Relaxed structures: Cmcm TiSi2(010) on I4/mmm Ca4Bi2O(001)

9 cells of TiSi2(010) on 5 of Ca4Bi2O(001), with [001] along [2-10]; the film is strained by −0.1% and −1.2% in the plane and +0.4% along its normal. The learned potential PET-MAD placed the film on the substrate, for up to three pairs of terminations. DFT then relaxed up to 6 Å on each side of the interface, with the rest of the substrate held and the rest of the film rigid, and the same atoms of each slab alone.

The strained slab of Cmcm TiSi2(010) alone (72 Si and 36 Ti atoms), relaxed in r2SCAN+rVV10:
108
Lattice="4.7218 9.4436 0 -9.4436 4.7218 0 0 0 25.6" pbc="T T F"
Si -0.238 3.79 7.042
Si -3.386 5.364 7.043
Si -6.533 6.938 7.043
Si 1.338 6.94 7.042
Si -1.81 8.514 7.042
Si -4.958 10.088 7.043
Si 2.911 10.087 7.043
Si -0.237 11.661 7.043
Si -3.385 13.235 7.043
Si 0.55 1.43 7.06
Si -2.598 3.004 7.06
Si -5.746 4.578 7.059
Si 2.125 4.578 7.059
Si -1.024 6.152 7.059
Si -4.172 7.726 7.059
Si 3.699 7.727 7.06
Si 0.55 9.301 7.06
Si -2.597 10.875 7.06
Ti 1.337 3.005 9.169
Ti -1.811 4.579 9.169
Ti -4.959 6.152 9.169
Ti 2.911 6.153 9.169
Ti -0.237 7.727 9.169
Ti -3.385 9.3 9.169
Ti 4.485 9.3 9.169
Ti 1.337 10.874 9.169
Ti -1.811 12.448 9.169
Si -1.024 2.218 9.628
Si -4.172 3.792 9.628
Si -7.32 5.366 9.628
Si 0.55 5.366 9.628
Si -2.598 6.939 9.627
Si -5.746 8.514 9.628
Si 2.124 8.514 9.628
Si -1.024 10.088 9.628
Si -4.172 11.661 9.628
Si -0.237 3.792 11.279
Si -3.385 5.365 11.279
Si -6.533 6.939 11.279
Si 1.337 6.939 11.279
Si -1.811 8.513 11.279
Si -4.959 10.087 11.279
Si 2.911 10.087 11.279
Si -0.237 11.661 11.279
Si -3.385 13.235 11.279
Ti 0.55 1.431 11.912
Ti -2.598 3.005 11.912
Ti -5.746 4.579 11.912
Ti 2.124 4.579 11.912
Ti -1.024 6.153 11.912
Ti -4.172 7.726 11.912
Ti 3.698 7.726 11.912
Ti 0.55 9.3 11.912
Ti -2.598 10.874 11.912
Si -1.024 2.216 13.897
Si 1.337 3.005 13.898
Si -4.172 3.79 13.897
Si -1.811 4.579 13.898
Si -7.32 5.364 13.897
Si 0.55 5.364 13.897
Si -4.959 6.153 13.898
Si 2.911 6.153 13.898
Si -2.598 6.938 13.897
Si -0.237 7.726 13.898
Si -5.746 8.512 13.897
Si 2.124 8.512 13.897
Si -3.385 9.3 13.898
Si 4.485 9.3 13.898
Si -1.024 10.086 13.897
Si 1.337 10.874 13.898
Si -4.172 11.66 13.897
Si -1.811 12.448 13.898
Ti -0.238 3.789 15.852
Ti -3.386 5.363 15.852
Ti -6.534 6.937 15.852
Ti 1.336 6.937 15.852
Ti -1.812 8.511 15.852
Ti -4.96 10.085 15.852
Ti 2.91 10.085 15.852
Ti -0.238 11.659 15.852
Ti -3.386 13.233 15.852
Si 0.548 1.43 16.547
Si -2.6 3.004 16.547
Si -5.747 4.578 16.547
Si 2.122 4.578 16.547
Si -1.026 6.152 16.547
Si -4.174 7.726 16.547
Si 3.696 7.726 16.547
Si 0.548 9.3 16.547
Si -2.6 10.874 16.547
Si 1.335 3.006 18.296
Si -1.813 4.58 18.296
Si -4.961 6.154 18.296
Si 2.909 6.153 18.296
Si -0.239 7.728 18.296
Si -3.387 9.301 18.296
Si 4.483 9.301 18.296
Si 1.335 10.875 18.296
Si -1.813 12.449 18.296
Ti -1.026 2.217 18.46
Ti -4.174 3.791 18.46
Ti -7.322 5.365 18.46
Ti 0.548 5.365 18.46
Ti -2.6 6.939 18.46
Ti -5.748 8.513 18.46
Ti 2.122 8.513 18.46
Ti -1.026 10.087 18.46
Ti -4.174 11.661 18.46
